Relaxed structures from a DFT study of the ligand transfer O* + BBr3 → O-BBr2* + Br*, which hands Br to a top Zn atom (originally bonded to 3 O) on bare wurtzite ZnO(10-10)

They can include metastable forms and reference structures, such as a clean host or a free molecule. Learned potentials proposed many of the starting structures, and made any amorphous part.

A slab (64 O and 64 Zn atoms), relaxed in r2SCAN+rVV10 with the first 64 atoms held:
128
Lattice="12.232 0 0 -5.4269 10.9622 0 0 0 25" pbc="T T F"
O 2.527 0.332 6
O 8.643 0.332 6
O 4.228 3.072 6
O 10.344 3.072 6
O -0.187 5.813 6
O 5.929 5.813 6
O 1.514 8.554 6
O 7.63 8.554 6
Zn 0.992 1.289 6.344
Zn 7.108 1.289 6.344
Zn 2.693 4.03 6.344
Zn 8.809 4.03 6.344
Zn -1.722 6.77 6.344
Zn 4.394 6.77 6.344
Zn -0.02 9.511 6.344
Zn 6.096 9.511 6.344
Zn 3.892 1.382 6.815
Zn 10.008 1.382 6.815
Zn -0.522 4.123 6.815
Zn 5.593 4.123 6.815
Zn 1.179 6.863 6.815
Zn 7.295 6.863 6.815
Zn -3.236 9.604 6.815
Zn 2.88 9.604 6.815
O 5.562 0.35 6.964
O 11.678 0.35 6.964
O 1.147 3.091 6.964
O 7.263 3.091 6.964
O 2.848 5.832 6.964
O 8.964 5.832 6.964
O -1.566 8.572 6.964
O 4.55 8.572 6.964
O 3.349 1.715 8.765
O 9.465 1.715 8.765
O -1.066 4.455 8.765
O 5.05 4.455 8.765
O 0.635 7.196 8.765
O 6.751 7.196 8.765
O -3.779 9.936 8.765
O 2.336 9.936 8.765
Zn 6.102 0.01 8.878
Zn 12.218 0.01 8.878
Zn 1.687 2.75 8.878
Zn 7.803 2.75 8.878
Zn 3.389 5.491 8.878
Zn 9.505 5.491 8.878
Zn -1.026 8.231 8.878
Zn 5.09 8.231 8.878
Zn 3.021 0.02 9.675
Zn 9.136 0.02 9.675
Zn 4.722 2.76 9.675
Zn 10.838 2.76 9.675
Zn 0.307 5.501 9.675
Zn 6.423 5.501 9.675
Zn 2.008 8.242 9.675
Zn 8.124 8.242 9.675
O 0.285 1.722 9.758
O 6.401 1.722 9.758
O 1.986 4.463 9.758
O 8.102 4.463 9.758
O -2.428 7.203 9.758
O 3.688 7.203 9.758
O -0.727 9.944 9.758
O 5.389 9.944 9.758
O 2.491 0.351 11.558
O 8.607 0.351 11.558
Zn 0.814 1.392 11.642
Zn 6.93 1.393 11.642
O 4.193 3.091 11.558
O 10.308 3.091 11.558
Zn 2.515 4.133 11.642
Zn 8.631 4.132 11.642
O -0.222 5.832 11.558
O 5.894 5.832 11.558
Zn -1.9 6.873 11.642
Zn 4.216 6.874 11.642
O 1.479 8.572 11.558
O 7.595 8.572 11.558
Zn -0.198 9.614 11.642
Zn 5.918 9.614 11.642
Zn 3.894 1.378 12.439
Zn 10.01 1.378 12.439
Zn -0.522 4.119 12.438
Zn 5.595 4.119 12.439
Zn 1.18 6.859 12.438
Zn 7.296 6.859 12.438
Zn -3.235 9.6 12.439
Zn 2.881 9.6 12.439
O 5.557 0.346 12.554
O 11.673 0.346 12.554
O 1.142 3.087 12.553
O 7.258 3.087 12.554
O 2.844 5.828 12.553
O 8.959 5.827 12.553
O -1.571 8.568 12.553
O 4.545 8.568 12.554
O 3.353 1.715 14.351
O 9.469 1.714 14.351
O -1.063 4.454 14.351
O 5.053 4.455 14.351
O 0.64 7.196 14.351
O 6.757 7.196 14.351
O -3.775 9.936 14.351
O 2.341 9.935 14.351
Zn 6.099 0.009 14.502
Zn 12.216 0.009 14.502
Zn 7.801 2.75 14.502
Zn 1.684 2.751 14.502
Zn 3.384 5.491 14.502
Zn 9.5 5.49 14.501
Zn -1.028 8.231 14.502
Zn 5.089 8.231 14.502
Zn -1.216 2.651 14.969
Zn 4.901 2.652 14.969
Zn 0.482 5.394 14.97
Zn 6.6 5.393 14.97
Zn -3.927 8.133 14.97
Zn 2.188 8.133 14.969
Zn -2.228 10.875 14.97
Zn 3.888 10.873 14.969
O 0.321 1.698 15.32
O 6.436 1.698 15.32
O 2.019 4.441 15.32
O 8.136 4.439 15.321
O -2.391 7.178 15.32
O 3.724 7.179 15.321
O -0.693 9.921 15.321
O 5.424 9.92 15.321

A slab (1 B, 3 Br, 64 O and 64 Zn atoms), relaxed in r2SCAN+rVV10 with the first 64 atoms held:
132
Lattice="12.232 0 0 -5.4269 10.9622 0 0 0 25" pbc="T T F"
O 2.527 0.332 6
O 8.643 0.332 6
O 4.228 3.072 6
O 10.344 3.072 6
O -0.187 5.813 6
O 5.929 5.813 6
O 1.514 8.554 6
O 7.63 8.554 6
Zn 0.992 1.289 6.344
Zn 7.108 1.289 6.344
Zn 2.693 4.03 6.344
Zn 8.809 4.03 6.344
Zn -1.722 6.77 6.344
Zn 4.394 6.77 6.344
Zn -0.02 9.511 6.344
Zn 6.096 9.511 6.344
Zn 3.892 1.382 6.815
Zn 10.008 1.382 6.815
Zn -0.522 4.123 6.815
Zn 5.593 4.123 6.815
Zn 1.179 6.863 6.815
Zn 7.295 6.863 6.815
Zn -3.236 9.604 6.815
Zn 2.88 9.604 6.815
O 5.562 0.35 6.964
O 11.678 0.35 6.964
O 1.147 3.091 6.964
O 7.263 3.091 6.964
O 2.848 5.832 6.964
O 8.964 5.832 6.964
O -1.566 8.572 6.964
O 4.55 8.572 6.964
O 3.349 1.715 8.765
O 9.465 1.715 8.765
O -1.066 4.455 8.765
O 5.05 4.455 8.765
O 0.635 7.196 8.765
O 6.751 7.196 8.765
O -3.779 9.936 8.765
O 2.336 9.936 8.765
Zn 6.102 0.01 8.878
Zn 12.218 0.01 8.878
Zn 1.687 2.75 8.878
Zn 7.803 2.75 8.878
Zn 3.389 5.491 8.878
Zn 9.505 5.491 8.878
Zn -1.026 8.231 8.878
Zn 5.09 8.231 8.878
Zn 3.021 0.02 9.675
Zn 9.136 0.02 9.675
Zn 4.722 2.76 9.675
Zn 10.838 2.76 9.675
Zn 0.307 5.501 9.675
Zn 6.423 5.501 9.675
Zn 2.008 8.242 9.675
Zn 8.124 8.242 9.675
O 0.285 1.722 9.758
O 6.401 1.722 9.758
O 1.986 4.463 9.758
O 8.102 4.463 9.758
O -2.428 7.203 9.758
O 3.688 7.203 9.758
O -0.727 9.944 9.758
O 5.389 9.944 9.758
O 8.594 0.348 11.54
O 10.327 3.093 11.544
O 2.493 0.336 11.567
Zn 0.824 1.394 11.635
Zn 6.931 1.402 11.638
O 4.178 3.093 11.555
Zn 2.491 4.132 11.649
Zn 8.654 4.127 11.632
O -0.202 5.796 11.592
O 5.897 5.862 11.567
Zn -1.872 6.852 11.636
Zn 4.202 6.872 11.627
O 1.511 8.582 11.592
O 7.607 8.556 11.555
Zn -0.187 9.603 11.631
Zn 5.945 9.592 11.601
Zn 3.883 1.384 12.447
Zn 10.017 1.367 12.416
Zn 5.572 4.139 12.425
O 5.555 0.342 12.539
O 11.677 0.307 12.531
O 7.236 3.115 12.509
Zn -0.547 4.083 12.533
Zn 7.342 6.849 12.454
Zn 1.18 6.864 12.467
O -1.556 8.555 12.543
O 4.525 8.608 12.519
Zn -3.226 9.574 12.454
Zn 2.861 9.671 12.525
O 1.142 3.071 12.571
O 2.849 5.828 12.558
O 8.987 5.814 12.555
O 9.491 1.72 14.225
O 6.751 7.251 14.344
Zn 5.03 8.131 14.315
O -3.828 9.931 14.336
Zn -0.003 0.093 14.399
O 3.368 1.734 14.371
Zn 7.86 2.813 14.415
O -1.085 4.387 14.445
O 5.045 4.432 14.354
O 0.657 7.21 14.394
Zn 1.653 2.749 14.534
Zn 3.361 5.449 14.504
Zn -2.719 5.493 14.518
Zn -1.043 8.226 14.494
O 2.408 9.974 14.476
Zn 0.643 10.931 14.461
Zn 4.978 2.609 14.953
Zn 0.435 5.394 14.998
Zn 6.56 5.438 14.95
Zn 2.189 8.157 15.047
Zn -2.285 10.886 14.956
O 6.541 1.657 15.242
Zn -3.97 8.174 15.178
O 0.286 1.689 15.318
Zn 10.871 2.634 15.33
O 1.987 4.448 15.336
O 8.091 4.485 15.286
O -2.404 7.191 15.313
O 3.741 7.163 15.286
O -0.737 9.934 15.297
Zn 8.876 0.333 15.432
O 5.34 9.919 15.476
B 5.455 9.463 16.706
Br 9.574 1.755 17.3
Br 7.224 8.94 17.45
Br 3.974 9.142 17.896

A slab (1 B, 3 Br, 64 O and 64 Zn atoms), relaxed in r2SCAN+rVV10 with the first 64 atoms held:
132
Lattice="12.232 0 0 -5.4269 10.9622 0 0 0 25" pbc="T T F"
O 2.527 0.332 6
O 8.643 0.332 6
O 4.228 3.072 6
O 10.344 3.072 6
O -0.187 5.813 6
O 5.929 5.813 6
O 1.514 8.554 6
O 7.63 8.554 6
Zn 0.992 1.289 6.344
Zn 7.108 1.289 6.344
Zn 2.693 4.03 6.344
Zn 8.809 4.03 6.344
Zn -1.722 6.77 6.344
Zn 4.394 6.77 6.344
Zn -0.02 9.511 6.344
Zn 6.096 9.511 6.344
Zn 3.892 1.382 6.815
Zn 10.008 1.382 6.815
Zn -0.522 4.123 6.815
Zn 5.593 4.123 6.815
Zn 1.179 6.863 6.815
Zn 7.295 6.863 6.815
Zn -3.236 9.604 6.815
Zn 2.88 9.604 6.815
O 5.562 0.35 6.964
O 11.678 0.35 6.964
O 1.147 3.091 6.964
O 7.263 3.091 6.964
O 2.848 5.832 6.964
O 8.964 5.832 6.964
O -1.566 8.572 6.964
O 4.55 8.572 6.964
O 3.349 1.715 8.765
O 9.465 1.715 8.765
O -1.066 4.455 8.765
O 5.05 4.455 8.765
O 0.635 7.196 8.765
O 6.751 7.196 8.765
O -3.779 9.936 8.765
O 2.336 9.936 8.765
Zn 6.102 0.01 8.878
Zn 12.218 0.01 8.878
Zn 1.687 2.75 8.878
Zn 7.803 2.75 8.878
Zn 3.389 5.491 8.878
Zn 9.505 5.491 8.878
Zn -1.026 8.231 8.878
Zn 5.09 8.231 8.878
Zn 3.021 0.02 9.675
Zn 9.136 0.02 9.675
Zn 4.722 2.76 9.675
Zn 10.838 2.76 9.675
Zn 0.307 5.501 9.675
Zn 6.423 5.501 9.675
Zn 2.008 8.242 9.675
Zn 8.124 8.242 9.675
O 0.285 1.722 9.758
O 6.401 1.722 9.758
O 1.986 4.463 9.758
O 8.102 4.463 9.758
O -2.428 7.203 9.758
O 3.688 7.203 9.758
O -0.727 9.944 9.758
O 5.389 9.944 9.758
O 2.514 0.347 11.548
O 7.582 8.569 11.542
O 8.588 0.353 11.552
Zn 0.851 1.393 11.62
Zn 6.899 1.392 11.648
O 4.22 3.053 11.597
O 10.314 3.125 11.568
Zn 2.549 4.11 11.639
Zn 8.615 4.135 11.628
O -0.207 5.815 11.554
O 5.93 5.841 11.596
Zn 4.228 6.85 11.623
Zn -1.87 6.851 11.601
O 1.478 8.554 11.569
Zn -0.194 9.613 11.638
Zn 5.923 9.619 11.63
Zn 9.973 1.408 12.42
Zn -3.23 9.583 12.434
Zn 2.857 9.613 12.447
O 11.641 0.385 12.477
Zn 3.872 1.338 12.543
Zn -0.469 4.109 12.458
Zn 5.602 4.123 12.479
O 8.939 5.868 12.512
Zn 1.19 6.83 12.461
Zn 7.28 6.934 12.541
O -1.57 8.529 12.53
O 4.531 8.567 12.517
O 5.564 0.324 12.578
O 1.176 3.07 12.561
O 7.272 3.08 12.562
O 2.864 5.812 12.552
O -3.768 9.964 14.231
Zn 0.068 0.153 14.341
O -1.06 4.518 14.339
Zn 9.449 5.411 14.314
O 0.584 7.189 14.338
O 9.481 1.646 14.369
O 5.083 4.472 14.406
Zn 5.019 8.133 14.402
Zn -1.038 8.302 14.406
O 2.404 9.956 14.39
Zn 6.092 -0.001 14.54
O 3.332 1.645 14.453
Zn 7.793 2.681 14.503
Zn 1.702 2.759 14.531
Zn 3.375 5.479 14.507
O 6.803 7.232 14.481
Zn -1.278 2.723 14.958
Zn 4.857 2.65 14.998
Zn 2.108 8.149 14.966
Zn 4.048 10.779 14.957
Zn 6.633 5.412 15.06
Zn 0.437 5.441 15.204
O 5.638 9.812 15.203
O 6.407 1.701 15.337
O 0.258 1.769 15.295
O 8.177 4.399 15.269
O 2.006 4.456 15.325
O 3.658 7.196 15.312
O -0.711 9.905 15.309
Zn -2.365 10.835 15.33
O -2.424 7.142 15.434
Zn 7.556 8.747 15.476
B -2.361 6.729 16.673
Br -3.679 10.025 17.315
Br -0.613 6.188 17.478
Br 8.349 6.45 17.83

A slab (1 B, 3 Br, 64 O and 64 Zn atoms), relaxed in r2SCAN+rVV10 with the first 64 atoms held:
132
Lattice="12.232 0 0 -5.4269 10.9622 0 0 0 25" pbc="T T F"
O 2.527 0.332 6
O 8.643 0.332 6
O 4.228 3.072 6
O 10.344 3.072 6
O -0.187 5.813 6
O 5.929 5.813 6
O 1.514 8.554 6
O 7.63 8.554 6
Zn 0.992 1.289 6.344
Zn 7.108 1.289 6.344
Zn 2.693 4.03 6.344
Zn 8.809 4.03 6.344
Zn -1.722 6.77 6.344
Zn 4.394 6.77 6.344
Zn -0.02 9.511 6.344
Zn 6.096 9.511 6.344
Zn 3.892 1.382 6.815
Zn 10.008 1.382 6.815
Zn -0.522 4.123 6.815
Zn 5.593 4.123 6.815
Zn 1.179 6.863 6.815
Zn 7.295 6.863 6.815
Zn -3.236 9.604 6.815
Zn 2.88 9.604 6.815
O 5.562 0.35 6.964
O 11.678 0.35 6.964
O 1.147 3.091 6.964
O 7.263 3.091 6.964
O 2.848 5.832 6.964
O 8.964 5.832 6.964
O -1.566 8.572 6.964
O 4.55 8.572 6.964
O 3.349 1.715 8.765
O 9.465 1.715 8.765
O -1.066 4.455 8.765
O 5.05 4.455 8.765
O 0.635 7.196 8.765
O 6.751 7.196 8.765
O -3.779 9.936 8.765
O 2.336 9.936 8.765
Zn 6.102 0.01 8.878
Zn 12.218 0.01 8.878
Zn 1.687 2.75 8.878
Zn 7.803 2.75 8.878
Zn 3.389 5.491 8.878
Zn 9.505 5.491 8.878
Zn -1.026 8.231 8.878
Zn 5.09 8.231 8.878
Zn 3.021 0.02 9.675
Zn 9.136 0.02 9.675
Zn 4.722 2.76 9.675
Zn 10.838 2.76 9.675
Zn 0.307 5.501 9.675
Zn 6.423 5.501 9.675
Zn 2.008 8.242 9.675
Zn 8.124 8.242 9.675
O 0.285 1.722 9.758
O 6.401 1.722 9.758
O 1.986 4.463 9.758
O 8.102 4.463 9.758
O -2.428 7.203 9.758
O 3.688 7.203 9.758
O -0.727 9.944 9.758
O 5.389 9.944 9.758
O 5.901 5.814 11.545
O 7.591 8.585 11.541
O 2.498 0.317 11.593
O 8.598 0.363 11.554
Zn 0.832 1.389 11.629
Zn 6.92 1.416 11.649
O 4.234 3.088 11.593
O 10.322 3.096 11.567
Zn 2.548 4.117 11.637
Zn 8.634 4.124 11.636
O -0.202 5.827 11.554
Zn -1.868 6.858 11.602
Zn 4.231 6.852 11.629
O 1.453 8.555 11.567
Zn -0.204 9.627 11.627
Zn 5.911 9.608 11.636
Zn 9.997 1.386 12.448
Zn 7.31 6.858 12.418
Zn 2.85 9.613 12.425
O 11.674 0.351 12.534
Zn 3.891 1.375 12.47
O 1.161 3.079 12.544
Zn -0.495 4.122 12.455
Zn 5.617 4.157 12.536
O 8.996 5.842 12.53
Zn 1.208 6.822 12.456
O -1.615 8.567 12.518
O 4.507 8.576 12.502
Zn -3.306 9.585 12.528
O 5.562 0.34 12.559
O 7.274 3.093 12.573
O 2.868 5.808 12.556
O 6.755 7.171 14.226
O -1.084 4.506 14.335
O 0.585 7.173 14.344
Zn -0.972 8.323 14.318
Zn 0.014 0.068 14.447
O 3.349 1.692 14.396
O 9.464 1.679 14.376
O 5.103 4.505 14.447
Zn 9.43 5.451 14.401
Zn 5.044 8.136 14.398
O 2.371 9.953 14.359
Zn 6.135 0.048 14.504
Zn 1.684 2.765 14.496
Zn 7.794 2.772 14.535
Zn 3.386 5.476 14.521
O -3.78 9.865 14.476
Zn -1.256 2.703 14.958
Zn 4.881 2.695 14.998
Zn 2.121 8.15 14.952
Zn 3.985 10.808 14.954
Zn -2.243 10.859 15.05
Zn 0.424 5.412 15.184
O 5.539 9.825 15.233
O 0.285 1.738 15.299
O 6.416 1.724 15.337
O 2.001 4.446 15.316
O 8.133 4.47 15.316
Zn 6.558 5.529 15.329
O 3.656 7.201 15.287
O -0.662 9.911 15.282
Zn 7.662 8.384 15.441
O -2.427 7.253 15.463
B -1.982 7.351 16.697
Br 6.758 7.081 17.303
Br -0.738 5.993 17.454
Br -2.35 8.826 17.884

A slab (1 B, 3 Br, 64 O and 64 Zn atoms), relaxed in r2SCAN+rVV10 with the first 64 atoms held:
132
Lattice="12.232 0 0 -5.4269 10.9622 0 0 0 25" pbc="T T F"
O 2.527 0.332 6
O 8.643 0.332 6
O 4.228 3.072 6
O 10.344 3.072 6
O -0.187 5.813 6
O 5.929 5.813 6
O 1.514 8.554 6
O 7.63 8.554 6
Zn 0.992 1.289 6.344
Zn 7.108 1.289 6.344
Zn 2.693 4.03 6.344
Zn 8.809 4.03 6.344
Zn -1.722 6.77 6.344
Zn 4.394 6.77 6.344
Zn -0.02 9.511 6.344
Zn 6.096 9.511 6.344
Zn 3.892 1.382 6.815
Zn 10.008 1.382 6.815
Zn -0.522 4.123 6.815
Zn 5.593 4.123 6.815
Zn 1.179 6.863 6.815
Zn 7.295 6.863 6.815
Zn -3.236 9.604 6.815
Zn 2.88 9.604 6.815
O 5.562 0.35 6.964
O 11.678 0.35 6.964
O 1.147 3.091 6.964
O 7.263 3.091 6.964
O 2.848 5.832 6.964
O 8.964 5.832 6.964
O -1.566 8.572 6.964
O 4.55 8.572 6.964
O 3.349 1.715 8.765
O 9.465 1.715 8.765
O -1.066 4.455 8.765
O 5.05 4.455 8.765
O 0.635 7.196 8.765
O 6.751 7.196 8.765
O -3.779 9.936 8.765
O 2.336 9.936 8.765
Zn 6.102 0.01 8.878
Zn 12.218 0.01 8.878
Zn 1.687 2.75 8.878
Zn 7.803 2.75 8.878
Zn 3.389 5.491 8.878
Zn 9.505 5.491 8.878
Zn -1.026 8.231 8.878
Zn 5.09 8.231 8.878
Zn 3.021 0.02 9.675
Zn 9.136 0.02 9.675
Zn 4.722 2.76 9.675
Zn 10.838 2.76 9.675
Zn 0.307 5.501 9.675
Zn 6.423 5.501 9.675
Zn 2.008 8.242 9.675
Zn 8.124 8.242 9.675
O 0.285 1.722 9.758
O 6.401 1.722 9.758
O 1.986 4.463 9.758
O 8.102 4.463 9.758
O -2.428 7.203 9.758
O 3.688 7.203 9.758
O -0.727 9.944 9.758
O 5.389 9.944 9.758
O 2.509 0.344 11.545
O 7.591 8.585 11.545
O 8.624 0.347 11.565
Zn 0.838 1.355 11.616
Zn 6.928 1.357 11.615
O 4.169 3.049 11.591
O 10.296 3.101 11.555
Zn 2.514 4.128 11.632
Zn 8.62 4.136 11.621
O -0.202 5.792 11.578
O 5.907 5.852 11.581
Zn -1.863 6.869 11.613
Zn 4.225 6.894 11.647
O 1.512 8.564 11.567
Zn -0.17 9.613 11.639
Zn 5.926 9.627 11.643
Zn 5.54 4.141 12.434
Zn 1.19 6.852 12.449
Zn -3.193 9.574 12.446
Zn 3.878 1.32 12.525
Zn 10.009 1.408 12.467
O 1.128 3.059 12.543
O 7.209 3.097 12.473
Zn -0.548 4.085 12.491
O 8.932 5.852 12.473
Zn 7.278 6.93 12.509
O -1.529 8.545 12.52
Zn 2.905 9.601 12.467
O 5.572 0.344 12.56
O 11.668 0.38 12.563
O 2.869 5.812 12.56
O 4.581 8.57 12.595
O -3.79 9.959 14.235
O 9.394 1.709 14.327
Zn 7.626 2.638 14.329
Zn -2.707 5.679 14.331
O 3.3 1.618 14.444
Zn 1.76 2.792 14.373
O 5.135 4.438 14.412
O -1.078 4.47 14.379
O 0.635 7.212 14.35
O 2.323 9.953 14.364
Zn 6.778 10.891 14.421
Zn 6.047 0.003 14.523
Zn 3.445 5.501 14.509
O 6.85 7.174 14.474
Zn -1.053 8.28 14.493
Zn 5.152 8.209 14.559
Zn 4.796 2.633 15.032
Zn 6.749 5.334 14.972
Zn 0.472 5.416 14.963
Zn 2.187 8.144 14.966
Zn 3.868 10.889 14.991
O 8.335 4.304 15.183
Zn 10.069 3.206 15.333
O 2.022 4.447 15.256
O -2.416 7.229 15.292
O 3.729 7.195 15.322
O -0.733 9.946 15.312
O 5.413 9.952 15.328
O 0.383 1.711 15.445
O 6.368 1.707 15.361
Zn -3.97 8.308 15.361
Zn -2.403 10.803 15.376
B 0.344 2.018 16.707
Br -3.739 9.799 17.31
Br 10.736 2.332 17.54
Br 1.78 2.425 17.9

A slab (1 B, 3 Br, 64 O and 64 Zn atoms), relaxed in r2SCAN+rVV10 with the first 64 atoms held:
132
Lattice="12.232 0 0 -5.4269 10.9622 0 0 0 25" pbc="T T F"
O 2.527 0.332 6
O 8.643 0.332 6
O 4.228 3.072 6
O 10.344 3.072 6
O -0.187 5.813 6
O 5.929 5.813 6
O 1.514 8.554 6
O 7.63 8.554 6
Zn 0.992 1.289 6.344
Zn 7.108 1.289 6.344
Zn 2.693 4.03 6.344
Zn 8.809 4.03 6.344
Zn -1.722 6.77 6.344
Zn 4.394 6.77 6.344
Zn -0.02 9.511 6.344
Zn 6.096 9.511 6.344
Zn 3.892 1.382 6.815
Zn 10.008 1.382 6.815
Zn -0.522 4.123 6.815
Zn 5.593 4.123 6.815
Zn 1.179 6.863 6.815
Zn 7.295 6.863 6.815
Zn -3.236 9.604 6.815
Zn 2.88 9.604 6.815
O 5.562 0.35 6.964
O 11.678 0.35 6.964
O 1.147 3.091 6.964
O 7.263 3.091 6.964
O 2.848 5.832 6.964
O 8.964 5.832 6.964
O -1.566 8.572 6.964
O 4.55 8.572 6.964
O 3.349 1.715 8.765
O 9.465 1.715 8.765
O -1.066 4.455 8.765
O 5.05 4.455 8.765
O 0.635 7.196 8.765
O 6.751 7.196 8.765
O -3.779 9.936 8.765
O 2.336 9.936 8.765
Zn 6.102 0.01 8.878
Zn 12.218 0.01 8.878
Zn 1.687 2.75 8.878
Zn 7.803 2.75 8.878
Zn 3.389 5.491 8.878
Zn 9.505 5.491 8.878
Zn -1.026 8.231 8.878
Zn 5.09 8.231 8.878
Zn 3.021 0.02 9.675
Zn 9.136 0.02 9.675
Zn 4.722 2.76 9.675
Zn 10.838 2.76 9.675
Zn 0.307 5.501 9.675
Zn 6.423 5.501 9.675
Zn 2.008 8.242 9.675
Zn 8.124 8.242 9.675
O 0.285 1.722 9.758
O 6.401 1.722 9.758
O 1.986 4.463 9.758
O 8.102 4.463 9.758
O -2.428 7.203 9.758
O 3.688 7.203 9.758
O -0.727 9.944 9.758
O 5.389 9.944 9.758
O 2.509 0.352 11.544
O 7.582 8.57 11.54
O 8.593 0.352 11.555
Zn 0.834 1.384 11.633
Zn 6.906 1.391 11.649
O 4.211 3.056 11.591
O 10.311 3.12 11.566
Zn 2.541 4.112 11.636
Zn 8.616 4.132 11.626
O -0.211 5.816 11.555
O 5.925 5.842 11.592
Zn -1.873 6.851 11.601
Zn 4.228 6.865 11.632
O 1.481 8.558 11.566
Zn -0.188 9.616 11.635
Zn 5.919 9.625 11.64
Zn 9.99 1.397 12.426
Zn -3.227 9.59 12.416
Zn 2.873 9.605 12.447
O 11.653 0.373 12.515
Zn 3.867 1.343 12.532
Zn -0.476 4.107 12.452
Zn 5.592 4.124 12.465
O 2.859 5.815 12.542
O 8.94 5.868 12.521
Zn 1.189 6.834 12.451
Zn 7.274 6.932 12.525
O -1.568 8.528 12.533
O 4.545 8.564 12.543
O 5.555 0.331 12.569
O 1.169 3.072 12.554
O 7.262 3.089 12.557
O -3.755 9.936 14.226
O 9.455 1.702 14.349
O -1.065 4.506 14.342
Zn 9.446 5.382 14.314
O 0.591 7.189 14.336
Zn 0.037 0.058 14.43
O 3.33 1.645 14.444
O 5.072 4.467 14.392
Zn -1.006 8.316 14.398
O 2.343 9.953 14.366
Zn 6.06 0.009 14.532
Zn 7.771 2.716 14.503
Zn 1.696 2.75 14.515
Zn 3.374 5.486 14.491
O 6.827 7.237 14.476
Zn 5.067 8.202 14.472
Zn -1.254 2.69 14.949
Zn 4.849 2.652 14.999
Zn 6.598 5.421 15.046
Zn 2.138 8.142 14.954
Zn 3.94 10.845 14.952
Zn 0.449 5.429 15.172
O 5.5 9.896 15.249
O 0.277 1.739 15.286
O 6.402 1.706 15.335
O 2.014 4.447 15.31
O 8.151 4.429 15.29
O 3.686 7.192 15.295
O -0.733 9.912 15.32
Zn -2.379 10.858 15.333
Zn 7.92 8.521 15.427
O -2.479 7.177 15.488
B -2.36 6.71 16.715
Br -3.67 9.971 17.299
Br -0.595 6.168 17.446
Br 8.396 6.399 17.912

A slab (1 B, 3 Br, 64 O and 64 Zn atoms), relaxed in r2SCAN+rVV10 with the first 64 atoms held:
132
Lattice="12.232 0 0 -5.4269 10.9622 0 0 0 25" pbc="T T F"
O 2.527 0.332 6
O 8.643 0.332 6
O 4.228 3.072 6
O 10.344 3.072 6
O -0.187 5.813 6
O 5.929 5.813 6
O 1.514 8.554 6
O 7.63 8.554 6
Zn 0.992 1.289 6.344
Zn 7.108 1.289 6.344
Zn 2.693 4.03 6.344
Zn 8.809 4.03 6.344
Zn -1.722 6.77 6.344
Zn 4.394 6.77 6.344
Zn -0.02 9.511 6.344
Zn 6.096 9.511 6.344
Zn 3.892 1.382 6.815
Zn 10.008 1.382 6.815
Zn -0.522 4.123 6.815
Zn 5.593 4.123 6.815
Zn 1.179 6.863 6.815
Zn 7.295 6.863 6.815
Zn -3.236 9.604 6.815
Zn 2.88 9.604 6.815
O 5.562 0.35 6.964
O 11.678 0.35 6.964
O 1.147 3.091 6.964
O 7.263 3.091 6.964
O 2.848 5.832 6.964
O 8.964 5.832 6.964
O -1.566 8.572 6.964
O 4.55 8.572 6.964
O 3.349 1.715 8.765
O 9.465 1.715 8.765
O -1.066 4.455 8.765
O 5.05 4.455 8.765
O 0.635 7.196 8.765
O 6.751 7.196 8.765
O -3.779 9.936 8.765
O 2.336 9.936 8.765
Zn 6.102 0.01 8.878
Zn 12.218 0.01 8.878
Zn 1.687 2.75 8.878
Zn 7.803 2.75 8.878
Zn 3.389 5.491 8.878
Zn 9.505 5.491 8.878
Zn -1.026 8.231 8.878
Zn 5.09 8.231 8.878
Zn 3.021 0.02 9.675
Zn 9.136 0.02 9.675
Zn 4.722 2.76 9.675
Zn 10.838 2.76 9.675
Zn 0.307 5.501 9.675
Zn 6.423 5.501 9.675
Zn 2.008 8.242 9.675
Zn 8.124 8.242 9.675
O 0.285 1.722 9.758
O 6.401 1.722 9.758
O 1.986 4.463 9.758
O 8.102 4.463 9.758
O -2.428 7.203 9.758
O 3.688 7.203 9.758
O -0.727 9.944 9.758
O 5.389 9.944 9.758
O 5.89 5.845 11.545
O 7.612 8.566 11.545
O 2.469 0.309 11.591
O 8.595 0.361 11.554
Zn 0.813 1.388 11.632
Zn 6.919 1.396 11.621
O 4.207 3.111 11.581
O 10.328 3.052 11.578
Zn 8.667 4.128 11.612
Zn 2.524 4.154 11.647
O -0.189 5.823 11.567
Zn -1.871 6.872 11.639
Zn 4.224 6.887 11.643
O 1.496 8.569 11.565
Zn -0.2 9.578 11.614
Zn 5.941 9.576 11.616
Zn 3.84 1.401 12.435
Zn -0.511 4.111 12.45
Zn 7.337 6.834 12.445
O 11.659 0.319 12.542
O 5.508 0.356 12.473
Zn 9.983 1.344 12.49
O 7.23 3.112 12.473
Zn 5.576 4.191 12.51
O 9 5.805 12.519
Zn 1.203 6.861 12.468
Zn -3.25 9.542 12.524
Zn 2.88 9.631 12.468
O 1.168 3.072 12.56
O 2.879 5.829 12.595
O -1.556 8.565 12.56
O 4.539 8.602 12.563
O 6.741 7.219 14.235
Zn 7.826 2.938 14.33
O 2.266 9.93 14.329
Zn 0.498 10.858 14.33
Zn 0.061 0.052 14.372
O 3.435 1.699 14.412
O 9.452 1.728 14.378
O -1.069 4.471 14.35
O 0.621 7.212 14.365
Zn 5.077 8.151 14.421
O -3.828 9.839 14.443
Zn 1.743 2.762 14.509
O 5.147 4.434 14.474
Zn 9.474 5.54 14.492
Zn -1.082 8.225 14.523
Zn 3.449 5.469 14.559
Zn 5.049 2.594 14.972
Zn -1.23 2.674 14.964
Zn 0.481 5.403 14.967
Zn 2.166 8.147 14.991
Zn -2.332 10.856 15.031
O 6.634 1.563 15.182
Zn 8.367 0.466 15.334
O 0.321 1.707 15.256
O 2.025 4.456 15.322
O 8.112 4.488 15.292
O -2.435 7.205 15.313
O 3.712 7.212 15.329
Zn 6.558 5.567 15.362
Zn 8.127 8.063 15.377
O -0.761 9.929 15.362
O 5.489 9.933 15.446
B 5.452 10.242 16.707
Br 6.792 7.058 17.31
Br 3.614 10.562 17.542
Br 6.892 10.644 17.899
